Relaxed crystal structures

Sr2Ga2Ta2O9 (P-3m1), relaxed in r2SCAN:
{"group": "P-3m1", "cell": {"a": 5.614, "c": 6.869}, "sites": [["Sr", "2d", "1/3", "2/3", 0.3333], ["Ga", "1a", 0, 0, 0], ["Ga", "1b", 0, 0, 0.5], ["Ta", "2d", "1/3", "2/3", 0.824], ["O", "3e", 0.5, 0, 0], ["O", "6i", 0.1698, 0.8302, 0.6604]]}

Sr5Ga3TiTa3O18 (P3), relaxed in r2SCAN:
{"group": "P3", "cell": {"a": 5.59, "c": 13.647}, "sites": [["Ti", "1a", 0, 0, 0.003], ["Ta", "1b", "1/3", "2/3", 0.1693], ["Ga", "1c", "2/3", "1/3", 0.3325], ["Ta", "1a", 0, 0, 0.5], ["Ga", "1b", "1/3", "2/3", 0.667], ["Ta", "1c", "2/3", "1/3", 0.8335], ["Ga", "1c", "2/3", "1/3", 0.0885], ["Sr", "1a", 0, 0, 0.2509], ["Sr", "1b", "1/3", "2/3", 0.4183], ["Sr", "1c", "2/3", "1/3", 0.5831], ["Sr", "1a", 0, 0, 0.7492], ["Sr", "1b", "1/3", "2/3", 0.9186], ["O", "3d", 0.1848, 0.8533, 0.0817], ["O", "3d", 0.4681, 0.4743, 0.2524], ["O", "3d", 0.8636, 0.1965, 0.4167], ["O", "3d", 0.1359, 0.8029, 0.5834], ["O", "3d", 0.5298, 0.5288, 0.75], ["O", "3d", 0.8101, 0.1346, 0.9132]]}

Ba2Sr3Ga3Pa3TiO18 (P3), relaxed in r2SCAN:
{"group": "P3", "cell": {"a": 5.872, "c": 14.213}, "sites": [["Ti", "1a", 0, 0, 0.0012], ["Pa", "1b", "1/3", "2/3", 0.1623], ["Ga", "1c", "2/3", "1/3", 0.3332], ["Pa", "1a", 0, 0, 0.5006], ["Ga", "1b", "1/3", "2/3", 0.6686], ["Pa", "1c", "2/3", "1/3", 0.8407], ["Ga", "1c", "2/3", "1/3", 0.1106], ["Sr", "1a", 0, 0, 0.2472], ["Ba", "1b", "1/3", "2/3", 0.4167], ["Sr", "1c", "2/3", "1/3", 0.5877], ["Ba", "1a", 0, 0, 0.7503], ["Sr", "1b", "1/3", "2/3", 0.9124], ["O", "3d", 0.1942, 0.8809, 0.0784], ["O", "3d", 0.4574, 0.4463, 0.2514], ["O", "3d", 0.8592, 0.2049, 0.4132], ["O", "3d", 0.1243, 0.7771, 0.5873], ["O", "3d", 0.5288, 0.5388, 0.7504], ["O", "3d", 0.7853, 0.0889, 0.9161]]}

Sr7Ga4TiTa4O24 (R3), relaxed in r2SCAN:
{"group": "R3", "cell": {"a": 11.174, "c": 13.666}, "sites": [["Ti", "3a", 0, 0, -0.0007], ["Ga", "9b", 0.5001, -0.0005, 0], ["Ta", "3a", 0, 0, 0.4992], ["Ta", "9b", 0.5016, 0.0025, 0.5001], ["Ga", "3a", 0, 0, 0.2566], ["Sr", "3a", 0, 0, 0.7479], ["Sr", "9b", 0.4965, -0.0041, 0.2492], ["Sr", "9b", 0.5021, 0.0052, 0.7505], ["O", "9b", 0.1686, 0.1014, 0.0782], ["O", "9b", 0.6649, 0.0966, 0.0865], ["O", "9b", 0.1631, 0.5903, 0.0867], ["O", "9b", 0.6704, 0.5974, 0.0811], ["O", "9b", 0.8363, 0.9021, 0.9164], ["O", "9b", 0.3346, 0.9115, 0.9144], ["O", "9b", 0.8327, 0.408, 0.9172], ["O", "9b", 0.3299, 0.3981, 0.9193]]}

Sr2Ga2TiTa2O10 (Imm2), relaxed in r2SCAN:
{"group": "Imm2", "cell": {"a": 3.895, "b": 32.489, "c": 3.925}, "sites": [["Ti", "2a", 0, 0, 0.0098], ["Ta", "4d", 0, 0.125, 0.0048], ["Sr", "4d", 0, 0.4411, 0.0059], ["Ga", "4d", 0, 0.284, 0.4741], ["O", "2a", 0, 0, 0.4987], ["O", "2b", 0, 0.5, 0.4987], ["O", "4d", 0, 0.0601, 0.0003], ["O", "4d", 0, 0.1171, 0.5016], ["O", "4d", 0, 0.3808, 0.5], ["O", "4d", 0, 0.1836, 0.9995]]}

Sr2Ga2Si3O9 (R3), relaxed in r2SCAN:
{"group": "R3", "cell": {"a": 10.605, "c": 15.395}, "sites": [["Sr", "3a", 0, 0, 0], ["Sr", "9b", 0.4882, -0.0796, -0.0718], ["Ga", "9b", 0.4374, -0.1195, 0.4588], ["Ga", "3a", 0, 0, 0.6534], ["Si", "9b", 0.1348, 0.8572, 0.5142], ["Si", "9b", 0.85, 0.1494, 0.4085], ["O", "9b", 0.248, 0.025, 0.4865], ["O", "9b", 0.7579, -0.0307, 0.4277], ["O", "9b", 0.2195, 0.7656, 0.5316], ["O", "9b", 0.744, 0.2095, 0.4313], ["O", "9b", 0.0341, 0.8524, 0.5942], ["O", "9b", 0.9126, 0.1582, 0.313]]}

Sr5Ga3TiNb3O18 (P3), relaxed in r2SCAN:
{"group": "P3", "cell": {"a": 5.591, "c": 13.647}, "sites": [["Ti", "1a", 0, 0, 0.0032], ["Nb", "1b", "1/3", "2/3", 0.1699], ["Ga", "1c", "2/3", "1/3", 0.3326], ["Nb", "1a", 0, 0, 0.4998], ["Ga", "1b", "1/3", "2/3", 0.667], ["Nb", "1c", "2/3", "1/3", 0.8332], ["Ga", "1c", "2/3", "1/3", 0.0875], ["Sr", "1a", 0, 0, 0.2504], ["Sr", "1b", "1/3", "2/3", 0.4187], ["Sr", "1c", "2/3", "1/3", 0.5832], ["Sr", "1a", 0, 0, 0.7494], ["Sr", "1b", "1/3", "2/3", 0.919], ["O", "3d", 0.1858, 0.8547, 0.0814], ["O", "3d", 0.4677, 0.4736, 0.2521], ["O", "3d", 0.864, 0.197, 0.4162], ["O", "3d", 0.1359, 0.8026, 0.5829], ["O", "3d", 0.5304, 0.5293, 0.7495], ["O", "3d", 0.8093, 0.1338, 0.9128]]}

BaSr6Ga4HfTa4O24 (R3), relaxed in r2SCAN:
{"group": "R3", "cell": {"a": 11.277, "c": 13.775}, "sites": [["Hf", "3a", 0, 0, 0.0031], ["Ga", "9b", 0.4993, -0.0016, -0.0003], ["Ta", "3a", 0, 0, 0.4978], ["Ta", "9b", 0.5016, 0.0028, 0.5013], ["Ga", "3a", 0, 0, 0.2591], ["Ba", "3a", 0, 0, 0.7477], ["Sr", "9b", 0.4951, -0.0087, 0.2494], ["Sr", "9b", 0.5059, 0.0109, 0.7511], ["O", "9b", 0.1747, 0.1155, 0.0799], ["O", "9b", 0.6589, 0.0888, 0.0925], ["O", "9b", 0.1648, 0.5825, 0.0856], ["O", "9b", 0.6766, 0.6011, 0.0754], ["O", "9b", 0.8307, 0.8896, 0.9152], ["O", "9b", 0.34, 0.9124, 0.9086], ["O", "9b", 0.834, 0.417, 0.9143], ["O", "9b", 0.324, 0.3967, 0.9251]]}

BaSr6Ga4HfTa4O24 (P1), relaxed in r2SCAN:
{"group": "P1", "cell": {"a": 7.971, "b": 7.955, "c": 7.991, "alpha": 90.16, "beta": 90.24, "gamma": 90.12}, "sites": [["Hf", "1a", 0.0015, 0.0021, 0.0035], ["Ga", "1a", 0.5024, 0.5023, -0.0005], ["Ga", "1a", 0.4991, 0.0013, 0.4973], ["Ga", "1a", -0.0003, 0.5014, 0.4987], ["Ta", "1a", 0.5025, -0.0019, 0.0026], ["Ta", "1a", -0.005, 0.503, 0.0019], ["Ta", "1a", 0.0008, 0.0007, 0.498], ["Ta", "1a", 0.4994, 0.5002, 0.4983], ["Ga", "1a", 0.2609, 0.2849, 0.2276], ["Ba", "1a", 0.2551, 0.2535, 0.7404], ["Sr", "1a", 0.7405, 0.2555, 0.2614], ["Sr", "1a", 0.2549, 0.7471, 0.2553], ["Sr", "1a", 0.7433, 0.7481, 0.2614], ["Sr", "1a", 0.7476, 0.254, 0.7401], ["Sr", "1a", 0.2574, 0.748, 0.7433], ["Sr", "1a", 0.7467, 0.7498, 0.7414], ["O", "1a", 0.2561, 0.0168, -0.0159], ["O", "1a", 0.7474, 0.9578, 1.0071], ["O", "1a", 0.2476, 0.4704, 1.0139], ["O", "1a", 0.7504, 0.5349, -0.004], ["O", "1a", 0.2483, 0.9834, 0.5132], ["O", "1a", 0.7507, 0.0026, 0.4894], ["O", "1a", 0.251, 0.5146, 0.4987], ["O", "1a", 0.7486, 0.4976, 0.5045], ["O", "1a", 0.9571, 0.2548, 0.0137], ["O", "1a", 0.0353, 0.745, 0.98], ["O", "1a", 0.5351, 0.2469, 0.9945], ["O", "1a", 0.4681, 0.7487, 0.0047], ["O", "1a", -0.0068, 0.2481, 0.4911], ["O", "1a", 0.9908, 0.7501, 0.5226], ["O", "1a", 0.5072, 0.2515, 0.5088], ["O", "1a", 0.5075, 0.7488, 0.4948], ["O", "1a", 1.0009, 0.9651, 0.255], ["O", "1a", -0.0167, 0.0137, 0.747], ["O", "1a", 0.5023, -0.0045, 0.248], ["O", "1a", 0.5142, 0.9912, 0.7515], ["O", "1a", -0.0103, 0.5226, 0.2494], ["O", "1a", 1.0001, 0.4855, 0.7542], ["O", "1a", 0.5087, 0.4978, 0.2506], ["O", "1a", 0.4979, 0.5083, 0.7493]]}

Sr7Ga4TiTa4O24 (P1), relaxed in r2SCAN:
{"group": "P1", "cell": {"a": 7.888, "b": 7.899, "c": 7.907, "alpha": 90.06, "beta": 89.96, "gamma": 89.98}, "sites": [["Ti", "1a", -0.002, 0.0021, -0.0029], ["Ga", "1a", 0.5002, 0.4995, -0.0007], ["Ga", "1a", 0.4981, 0.0012, 0.4981], ["Ga", "1a", -0.0003, 0.4993, 0.4992], ["Ta", "1a", 0.497, 0.0006, 0.001], ["Ta", "1a", -0.0017, 0.5005, 0.0004], ["Ta", "1a", 0.0021, 0.002, 0.4951], ["Ta", "1a", 0.4982, 0.4984, 0.4989], ["Ga", "1a", 0.2551, 0.2742, 0.2371], ["Sr", "1a", 0.2518, 0.2529, 0.7418], ["Sr", "1a", 0.7457, 0.251, 0.2546], ["Sr", "1a", 0.2528, 0.7492, 0.2524], ["Sr", "1a", 0.7469, 0.7496, 0.2552], ["Sr", "1a", 0.7459, 0.251, 0.7439], ["Sr", "1a", 0.2515, 0.748, 0.7459], ["Sr", "1a", 0.7459, 0.7514, 0.7426], ["O", "1a", 0.2465, 0.0167, -0.021], ["O", "1a", 0.7525, 0.9731, 0.0098], ["O", "1a", 0.2484, 0.4755, 0.0183], ["O", "1a", 0.7508, 0.5236, -0.0193], ["O", "1a", 0.2488, 0.9862, 0.5196], ["O", "1a", 0.751, 0.0066, 0.4878], ["O", "1a", 0.2491, 0.5135, 0.4874], ["O", "1a", 0.7492, 0.4942, 0.5186], ["O", "1a", 0.9708, 0.2455, -0.0041], ["O", "1a", 0.0246, 0.7502, 1.0008], ["O", "1a", 0.5284, 0.2477, 0.9988], ["O", "1a", 0.475, 0.7498, -0.0029], ["O", "1a", -0.0002, 0.2486, 0.511], ["O", "1a", 0.9901, 0.7507, 0.5014], ["O", "1a", 0.4998, 0.2497, 0.5061], ["O", "1a", 0.5085, 0.7492, 0.5031], ["O", "1a", 0.0049, 0.9916, 0.2465], ["O", "1a", -0.0157, -0.0046, 0.7532], ["O", "1a", 0.4958, -0.0112, 0.2484], ["O", "1a", 0.5151, 0.9996, 0.7515], ["O", "1a", -0.0234, 0.5017, 0.249], ["O", "1a", 0.0188, 0.4996, 0.7525], ["O", "1a", 0.5206, 0.5044, 0.2498], ["O", "1a", 0.481, 0.4977, 0.7503]]}

Sr7Ga4HfTa4O24 (R3), relaxed in r2SCAN:
{"group": "R3", "cell": {"a": 11.249, "c": 13.709}, "sites": [["Hf", "3a", 0, 0, 0.003], ["Ga", "9b", 0.5, -0.0003, 0.0003], ["Ta", "3a", 0, 0, 0.4998], ["Ta", "9b", 0.5006, 0.0009, 0.5008], ["Ga", "3a", 0, 0, 0.2586], ["Sr", "3a", 0, 0, 0.7484], ["Sr", "9b", 0.495, -0.0088, 0.2498], ["Sr", "9b", 0.505, 0.0119, 0.751], ["O", "9b", 0.1762, 0.1194, 0.0788], ["O", "9b", 0.6596, 0.0985, 0.0913], ["O", "9b", 0.1641, 0.5872, 0.0867], ["O", "9b", 0.6757, 0.6042, 0.0757], ["O", "9b", 0.8333, 0.8884, 0.9131], ["O", "9b", 0.3386, 0.9091, 0.9096], ["O", "9b", 0.8326, 0.4114, 0.9168], ["O", "9b", 0.3249, 0.3933, 0.924]]}

Sr7Ga4HfTa4O24 (P1), relaxed in r2SCAN:
{"group": "P1", "cell": {"a": 7.94, "b": 7.926, "c": 7.964, "alpha": 90.17, "beta": 90.21, "gamma": 90.21}, "sites": [["Hf", "1a", 0.002, 0.0028, 0.0034], ["Ga", "1a", 0.5007, 0.5011, -0.0009], ["Ga", "1a", 0.4974, 0.0016, 0.4984], ["Ga", "1a", -0.0006, 0.5004, 0.5], ["Ta", "1a", 0.5, -0.0002, 0.0013], ["Ta", "1a", -0.0041, 0.5009, 0.001], ["Ta", "1a", 0.0014, 0.0025, 0.4993], ["Ta", "1a", 0.4973, 0.4983, 0.5001], ["Ga", "1a", 0.259, 0.279, 0.2263], ["Sr", "1a", 0.255, 0.2561, 0.7353], ["Sr", "1a", 0.7387, 0.255, 0.2618], ["Sr", "1a", 0.2549, 0.7424, 0.2569], ["Sr", "1a", 0.743, 0.7477, 0.2624], ["Sr", "1a", 0.7458, 0.2554, 0.7426], ["Sr", "1a", 0.257, 0.7468, 0.7429], ["Sr", "1a", 0.7459, 0.7521, 0.7427], ["O", "1a", 0.2549, 0.0288, 0.9653], ["O", "1a", 0.7462, 0.9582, 0.0168], ["O", "1a", 0.2473, 0.4633, 0.0124], ["O", "1a", 0.7502, 0.5366, 0.9903], ["O", "1a", 0.248, -0.0093, 0.5276], ["O", "1a", 0.7501, 1.0026, 0.4785], ["O", "1a", 0.2494, 0.5106, 0.4989], ["O", "1a", 0.7477, 0.4973, 0.5092], ["O", "1a", 0.9525, 0.2544, 0.0202], ["O", "1a", 0.0372, 0.7448, 0.9768], ["O", "1a", 0.5364, 0.2478, 0.9971], ["O", "1a", 0.4626, 0.7494, 0.0022], ["O", "1a", 0.9947, 0.2487, 0.4897], ["O", "1a", -0.0077, 0.7502, 0.5275], ["O", "1a", 0.5024, 0.2503, 0.5116], ["O", "1a", 0.504, 0.7487, 0.4984], ["O", "1a", 0.0133, 0.9615, 0.2558], ["O", "1a", 0.9723, 0.0187, 0.7476], ["O", "1a", 0.4886, -0.0061, 0.2478], ["O", "1a", 0.5241, 0.9939, 0.7516], ["O", "1a", 0.9881, 0.5252, 0.2494], ["O", "1a", 0.0075, 0.476, 0.7542], ["O", "1a", 0.5103, 0.4997, 0.2513], ["O", "1a", 0.4904, 0.5026, 0.7506]]}
